Relaxed surfaces of HfW2O6 (Pnma)

Miller indices refer to the conventional cell with roughly a = 9.8 Å, b = 8.6 Å, c = 4.9 Å. A slab's termination, or an adsorbate's site, needn't be the most stable one. Unless it was free, the lattice is the bulk crystal's, which may come from another functional.

A (011) slab (12 Hf, 72 O and 24 W atoms), relaxed in r2SCAN:
108
Lattice="10.1041 0 0 0 9.7718 0 0 0 27.5362" pbc="T T F"
O 1.409 0.398 7.679
O 4.577 2.122 7.661
O 9.629 2.764 7.661
O 6.462 4.488 7.679
O 7.667 1.331 7.802
O 2.615 3.554 7.802
W 2.653 1.666 8.197
W 7.705 3.22 8.197
O 0.717 5.424 8.223
O 5.769 9.234 8.223
Hf 9.739 0.907 8.456
Hf 4.687 3.979 8.456
O 7.517 7.099 8.814
O 2.465 7.559 8.814
W 6.001 1.345 9.006
W 0.949 3.54 9.006
O 3.728 0.705 9.461
O 8.78 4.18 9.461
O 3.695 5.33 9.598
W 1.771 6.041 9.619
W 6.823 8.617 9.619
O 8.747 9.328 9.598
O 0.133 1.903 10.131
O 5.185 2.983 10.131
Hf 8.292 5.962 10.333
Hf 3.24 8.696 10.333
O 0.117 6.896 10.358
O 5.169 7.761 10.358
O 6.322 0.472 10.781
O 1.27 4.414 10.781
O 6.389 5.348 10.846
O 1.337 9.309 10.846
O 2.746 6.872 11.304
O 7.798 7.785 11.304
W 4.604 6.047 11.39
W 9.656 8.611 11.39
W 0.447 1.043 11.916
O 2.294 1.968 11.941
O 7.346 2.917 11.941
W 5.5 3.843 11.916
O 8.816 5.348 12.248
O 3.764 9.31 12.248
O 8.734 0.407 12.331
O 3.682 4.479 12.331
Hf 6.85 1.07 12.668
Hf 1.798 3.816 12.668
O 4.95 2.047 12.88
O 10.002 2.839 12.88
O 4.942 6.912 13.1
O 9.994 7.745 13.1
W 3.331 1.097 13.506
W 8.383 3.789 13.506
O 1.379 0.405 13.602
O 6.431 4.48 13.602
O 1.168 5.291 13.934
O 6.22 9.366 13.934
W 9.319 5.983 14.03
W 4.267 8.675 14.03
O 7.709 2.026 14.436
O 2.657 2.859 14.436
O 7.7 6.933 14.657
O 2.648 7.724 14.657
Hf 5.801 5.956 14.868
Hf 0.749 8.702 14.868
O 3.916 5.292 15.205
O 8.968 9.365 15.205
O 3.835 0.462 15.288
O 8.887 4.424 15.288
W 2.099 5.929 15.62
O 0.253 6.854 15.595
O 5.305 7.803 15.595
W 7.151 8.729 15.62
W 8.047 1.161 16.146
W 2.995 3.725 16.146
O 9.905 1.986 16.232
O 4.853 2.9 16.232
O 6.261 0.463 16.69
O 1.209 4.423 16.69
O 6.328 5.358 16.755
O 1.276 9.3 16.755
Hf 4.358 1.076 17.203
O 2.429 2.01 17.178
O 7.481 2.876 17.178
Hf 9.41 3.81 17.203
O 2.413 6.789 17.405
O 7.465 7.869 17.405
O 8.955 0.444 17.938
W 0.775 1.155 17.917
W 5.827 3.731 17.917
O 3.903 4.442 17.938
O 8.922 5.591 18.075
O 3.87 9.066 18.075
W 6.65 6.231 18.53
W 1.598 8.426 18.53
O 5.134 2.213 18.722
O 0.082 2.673 18.722
Hf 2.912 5.793 19.08
Hf 7.964 8.865 19.08
O 1.829 0.538 19.313
O 6.881 4.348 19.313
W 9.997 6.552 19.339
W 4.945 8.106 19.339
O 4.984 6.217 19.735
O 10.036 8.44 19.735
O 1.137 5.284 19.858
O 8.073 7.008 19.875
O 3.021 7.65 19.875
O 6.189 9.374 19.858

A (111) slab (12 Hf, 72 O and 24 W atoms), relaxed in r2SCAN:
108
Lattice="10.1041 0 0 2.5057 10.7018 0 0 0 26.64" pbc="T T F"
O 9.931 9.055 7.676
O 6.843 1.027 7.925
O 6.199 7.214 8.038
O 1.165 1.784 8.093
O 4.88 9.524 8.061
O 4.215 1.016 8.281
O 4.59 3.294 8.574
O 3.808 6.129 8.595
W 2.831 2.248 8.725
W 4.544 7.838 8.679
O 9.874 4.081 8.773
O 8.959 6.68 8.801
Hf 10.816 7.608 8.782
Hf 9.459 2.075 8.983
O 2.646 8.418 9.027
W 9.319 10.21 9.025
W 5.783 1.936 9.336
O 7.536 2.996 9.297
O 7.702 9.231 9.303
O 8.784 0.182 9.359
W 8.242 4.936 9.605
W 7.253 7.172 9.725
Hf 5.863 10.402 9.738
O 2.424 3.699 9.928
O 6.266 5.455 10.042
Hf 4.332 4.749 10.07
O 11.357 6.232 10.13
O 10.303 8.824 10.237
O 5.271 8.067 10.284
O 3.928 10.441 10.517
O 6.511 0.653 10.698
W 10.636 4.41 10.732
W 12.239 9.676 10.678
O 10.248 2.264 10.778
O 5.239 3.18 11.144
O 8.685 4.207 11.384
O 7.492 7.599 11.577
O 3.569 5.642 11.7
O 6.364 10.063 11.728
O 2.341 8.177 11.912
O 8.79 0.002 12.145
W 0.532 0.757 12.056
W 1.603 6.171 12.094
O 2.311 1.626 12.473
Hf 8.387 5.908 12.491
O 1.225 4.302 12.627
Hf 6.925 0.553 12.737
O 7.392 2.512 12.815
O 6.401 5.207 12.853
O 10.16 6.962 13.014
W 5.514 3.36 13.092
W 6.748 8.69 13.124
O 5 1.311 13.323
O 5.104 7.612 13.317
O 8.707 9.419 13.281
O 3.903 10.205 13.359
W 3.356 0.233 13.516
W 4.591 5.562 13.548
O 10.049 1.96 13.626
O 3.703 3.716 13.787
O 2.712 6.41 13.825
Hf 3.179 8.369 13.903
O 8.879 4.62 14.013
Hf 1.717 3.015 14.149
O 7.793 7.297 14.167
W 8.501 2.751 14.546
O 11.418 8.921 14.495
W 9.572 8.166 14.584
O 7.763 0.745 14.728
O 6.535 3.28 14.94
O 6.246 9.561 14.912
O 2.612 1.324 15.063
O 1.419 4.716 15.256
O 4.865 5.743 15.496
W 9.572 4.513 15.908
O 9.961 6.658 15.862
O 3.593 8.269 15.942
W 10.475 9.948 15.962
O 8.682 9.184 16.123
O 9.905 0.098 16.403
O 4.833 0.855 16.356
O 8.851 2.691 16.51
O 3.838 3.467 16.598
Hf 5.772 4.174 16.57
O 7.68 5.223 16.712
W 2.851 1.75 16.915
Hf 6.747 9.222 16.902
W 1.862 3.986 17.035
O 2.568 5.927 17.343
W 4.321 6.986 17.304
O 11.425 8.74 17.281
O 4.908 10.393 17.337
O 7.458 0.505 17.613
W 3.291 9.415 17.615
Hf 10.749 6.848 17.657
O 1.145 2.242 17.839
Hf 9.392 1.315 17.858
O 10.335 4.842 17.867
W 7.274 6.675 17.915
W 5.56 1.085 17.961
O 6.296 2.794 18.045
O 5.514 5.629 18.066
O 5.889 7.907 18.359
O 8.939 7.139 18.547
O 3.906 1.708 18.602
O 7.729 10.1 18.579
O 3.261 7.896 18.715
O 2.679 10.569 18.964

A (101) slab (12 Hf, 72 O and 24 W atoms), relaxed in r2SCAN:
108
Lattice="8.7621 0 0 0 10.9912 0 0 0 28.67" pbc="T T F"
O 5.046 8.917 7.657
O 8.098 8.917 7.657
Hf 6.572 7.741 8.039
O 6.572 3.835 8.071
O 0.637 0.227 8.508
O 3.744 0.227 8.508
Hf 6.572 1.93 8.693
O 6.572 10.92 8.744
O 5.128 6.284 8.777
O 8.015 6.284 8.777
O 2.191 6.21 9.238
W 4.88 9.89 9.344
W 8.263 9.89 9.344
W 5 4.476 9.51
W 8.143 4.476 9.51
O 5.025 2.364 9.789
O 8.119 2.364 9.789
O 6.572 8.654 9.774
O 2.191 2.092 10.002
O 0.624 8.483 10.092
O 3.757 8.483 10.092
W 0.59 6.422 10.313
W 3.792 6.422 10.313
W 0.594 0.852 10.368
W 3.787 0.852 10.368
O 6.572 4.502 10.652
O 0.8 4.455 10.834
O 3.581 4.455 10.834
O 2.191 10.875 11.059
O 5.175 10.675 11.228
O 7.969 10.675 11.228
Hf 2.191 8.861 11.528
O 2.191 6.828 11.59
Hf 2.191 3.258 11.742
O 4.942 6.699 11.976
O 8.201 6.699 11.976
O 0.612 1.958 12.246
O 3.77 1.958 12.246
Hf 6.572 5.423 12.541
O 6.572 1.798 12.665
Hf 6.572 10.72 12.677
O 0.799 8.908 12.976
O 3.582 8.908 12.976
O 6.572 8.755 13.234
O 5.188 4.167 13.359
O 7.955 4.167 13.359
O 2.191 4.059 13.616
W 4.91 2.201 13.846
W 8.233 2.201 13.846
W 4.902 7.71 13.818
W 8.241 7.71 13.818
O 4.969 0.115 14.089
O 8.174 0.115 14.089
O 6.572 6.526 14.224
O 2.191 10.85 14.446
O 0.588 6.27 14.581
O 3.793 6.27 14.581
W 0.529 4.183 14.824
W 3.852 4.183 14.824
W 0.521 9.665 14.852
W 3.86 9.665 14.852
O 6.572 2.325 15.054
O 0.807 2.217 15.311
O 3.574 2.217 15.311
O 2.191 8.62 15.436
O 5.18 8.468 15.694
O 7.963 8.468 15.694
O 2.191 4.587 16.005
Hf 2.191 6.656 15.993
Hf 2.191 0.961 16.129
O 4.993 4.426 16.424
O 8.151 4.426 16.424
O 0.561 10.676 16.694
O 3.82 10.676 16.694
Hf 6.572 3.126 16.928
Hf 6.572 8.514 17.142
O 6.572 10.548 17.08
O 0.793 6.7 17.443
O 3.588 6.7 17.443
O 6.572 6.5 17.611
O 5.181 1.929 17.836
O 7.962 1.929 17.836
O 2.191 1.882 18.018
W 4.975 5.532 18.302
W 8.168 5.532 18.302
W 4.971 10.953 18.357
W 8.173 10.953 18.357
O 5.005 8.892 18.578
O 8.138 8.892 18.578
O 6.572 4.292 18.668
O 0.644 4.02 18.881
O 3.737 4.02 18.881
O 2.191 8.722 18.896
W 0.619 1.908 19.16
W 3.762 1.908 19.16
W 0.499 7.486 19.326
W 3.882 7.486 19.326
O 6.572 0.175 19.432
O 0.747 0.1 19.893
O 3.634 0.1 19.893
O 2.191 6.456 19.926
Hf 2.191 4.454 19.977
O 5.018 6.158 20.162
O 8.125 6.158 20.162
O 2.191 2.549 20.599
Hf 2.191 9.634 20.631
O 0.665 8.458 21.013
O 3.717 8.458 21.013

A (100) slab (8 Hf, 48 O and 16 W atoms), relaxed in r2SCAN:
72
Lattice="5.0317 0 0 0 8.7621 0 0 0 33.731" pbc="T T F"
O 1.229 0.698 7.606
O 1.229 3.683 7.606
O 1.186 6.572 7.904
Hf 2.328 2.191 8.543
W 0.262 4.972 8.539
W 0.262 8.171 8.539
O 3.919 6.572 8.673
O 3.815 0.773 8.977
O 3.815 3.608 8.977
O 1.127 2.191 10.071
O 1.442 5.153 10.07
O 1.442 7.99 10.07
Hf 2.921 6.572 10.485
W 5.029 0.507 10.683
W 5.029 3.874 10.683
O 4.135 2.191 11.465
O 3.696 4.996 11.625
O 3.696 8.148 11.625
O 1.124 0.595 12.409
O 1.124 3.786 12.409
O 1.688 6.572 12.367
W 2.465 4.937 13.311
W 2.465 8.206 13.311
Hf 0.035 2.191 13.355
O 3.744 0.793 13.987
O 3.744 3.588 13.987
O 3.501 6.572 13.997
O 1.395 2.191 14.849
O 1.124 5.188 14.843
O 1.124 7.956 14.843
W 2.42 0.521 15.517
W 2.42 3.86 15.517
Hf 4.838 6.572 15.519
O 3.282 2.191 16.388
O 3.759 4.965 16.462
O 3.759 8.178 16.462
O 1.244 0.584 17.269
O 1.244 3.797 17.269
O 0.766 6.572 17.343
Hf 2.322 2.191 18.212
W 4.935 4.902 18.214
W 4.935 8.241 18.214
O 3.64 0.806 18.888
O 3.64 3.575 18.888
O 3.911 6.572 18.882
O 0.985 2.191 19.734
O 1.228 5.174 19.744
O 1.228 7.969 19.744
W 4.981 0.556 20.42
W 4.981 3.825 20.42
Hf 2.551 6.572 20.376
O 3.64 4.976 21.322
O 3.64 8.167 21.322
O 4.204 2.191 21.364
O 1.18 0.615 22.106
O 1.18 3.766 22.106
O 1.619 6.572 22.266
W 2.513 4.888 23.048
W 2.513 8.255 23.048
Hf 0.405 2.191 23.246
O 3.958 0.772 23.661
O 3.958 3.609 23.661
O 3.643 6.572 23.66
O 1.3 5.155 24.754
O 1.3 7.989 24.754
O 1.403 2.191 25.059
W 2.777 0.591 25.192
W 2.777 3.79 25.192
Hf 4.844 6.572 25.188
O 3.702 2.191 25.827
O 3.744 5.079 26.125
O 3.744 8.064 26.125

A (011) slab (8 Hf, 48 O and 16 W atoms), relaxed in RPBE:
72
Lattice="10.245 0 0 0 9.9105 0 0 0 23.3044" pbc="T T F"
O 1.279 0.471 7.458
O 7.794 1.419 7.549
O 2.671 3.536 7.549
O 6.401 4.484 7.458
O 4.623 2.012 7.691
O 9.746 2.944 7.691
W 2.652 1.611 8.079
W 7.775 3.345 8.079
O 0.73 5.417 8.296
O 5.853 9.449 8.296
Hf 9.789 1.005 8.356
Hf 4.666 3.951 8.356
O 7.622 7.228 8.89
O 2.5 7.638 8.89
W 6.234 1.412 8.976
W 1.111 3.543 8.976
O 3.394 0.579 9.44
O 8.516 4.376 9.44
O 3.814 5.39 9.597
O 8.936 9.476 9.597
W 1.831 6.093 9.681
W 6.953 8.773 9.681
O 0.226 1.929 10.082
O 5.349 3.026 10.082
O 0.13 6.967 10.43
O 5.253 7.899 10.43
Hf 8.411 6.106 10.477
Hf 3.288 8.76 10.477
O 6.468 0.571 10.783
O 1.346 4.384 10.783
O 6.486 5.469 10.988
O 1.364 9.396 10.988
W 4.659 6.068 11.396
O 2.774 6.901 11.366
O 7.897 7.965 11.366
W 9.782 8.798 11.396
W 0.463 1.112 11.908
O 2.348 1.946 11.939
O 7.471 3.009 11.939
W 5.585 3.843 11.908
O 8.881 0.514 12.316
O 3.759 4.441 12.316
O 8.899 5.527 12.521
O 3.777 9.339 12.521
Hf 6.957 1.15 12.827
Hf 1.834 3.805 12.827
O 4.992 2.011 12.875
O 10.114 2.944 12.875
O 4.896 6.885 13.222
O 10.019 7.981 13.222
W 3.292 1.137 13.623
W 8.414 3.818 13.623
O 1.309 0.435 13.707
O 6.431 4.521 13.707
O 1.729 5.534 13.864
O 6.851 9.331 13.864
W 9.134 6.368 14.329
W 4.011 8.498 14.329
O 7.745 2.272 14.414
O 2.623 2.683 14.414
Hf 5.579 5.96 14.949
Hf 0.456 8.906 14.949
O 4.392 0.462 15.008
O 9.515 4.493 15.008
W 2.47 6.566 15.225
W 7.593 8.3 15.225
O 0.499 6.967 15.613
O 5.622 7.899 15.613
O 3.844 5.426 15.846
O 7.574 6.374 15.755
O 2.451 8.491 15.755
O 8.966 9.44 15.846

A (011) slab with C added as an adsorbate (1 C, 8 Hf, 48 O and 16 W atoms), relaxed in RPBE with the first 44 atoms held:
73
Lattice="0 9.9105 0 -10.245 0 0 0 0 23.3044" pbc="T T F"
O -8.966 0.471 6.208
O -3.844 4.484 6.208
O -2.451 1.419 6.299
O -7.574 3.536 6.299
O -5.622 2.012 6.441
O -0.499 2.944 6.441
W -7.593 1.611 6.829
W -2.47 3.345 6.829
O -9.515 5.417 7.046
O -4.392 9.449 7.046
Hf -0.456 1.005 7.106
Hf -5.579 3.951 7.106
O -2.623 7.228 7.64
O -7.745 7.638 7.64
W -4.011 1.412 7.726
W -9.134 3.543 7.726
O -6.851 0.579 8.19
O -1.729 4.376 8.19
O -6.431 5.39 8.347
O -1.309 9.476 8.347
W -8.414 6.093 8.431
W -3.292 8.773 8.431
O -10.019 1.929 8.832
O -4.896 3.026 8.832
Hf -1.834 6.106 9.227
O -10.114 6.967 9.18
O -4.992 7.899 9.18
Hf -6.957 8.76 9.227
O -3.777 0.571 9.533
O -8.899 4.384 9.533
O -3.759 5.469 9.738
O -8.881 9.396 9.738
W -5.585 6.068 10.146
O -7.471 6.901 10.116
O -2.348 7.965 10.116
W -0.463 8.798 10.146
W -9.782 1.112 10.658
O -7.897 1.946 10.689
O -2.774 3.009 10.689
W -4.659 3.843 10.658
O -1.364 0.514 11.066
O -6.486 4.441 11.066
O -1.346 5.527 11.271
O -6.468 9.339 11.271
Hf -3.284 1.151 11.56
O -5.248 2.011 11.619
O -0.134 2.933 11.6
Hf -8.417 3.811 11.567
O -5.373 6.891 11.966
O -0.204 8.057 11.979
W -6.951 1.148 12.367
W -1.821 3.821 12.38
O -3.815 4.524 12.439
O -8.945 0.451 12.471
O -8.634 5.589 12.527
O -3.346 9.203 12.487
O -2.485 2.252 13.147
W -0.988 6.331 13.084
W -6.241 8.487 13.067
O -7.612 2.695 13.158
O -5.811 0.448 13.717
O -0.647 4.421 13.728
Hf -4.773 5.884 13.75
Hf -9.812 8.948 13.724
W -7.822 6.574 13.908
W -2.703 8.388 14.01
C -2.478 6.396 14.365
O -9.727 6.996 14.39
O -4.649 7.887 14.371
O -6.558 5.342 14.527
O -7.796 8.493 14.479
O -1.288 9.428 14.705
O -3.236 5.555 15.086
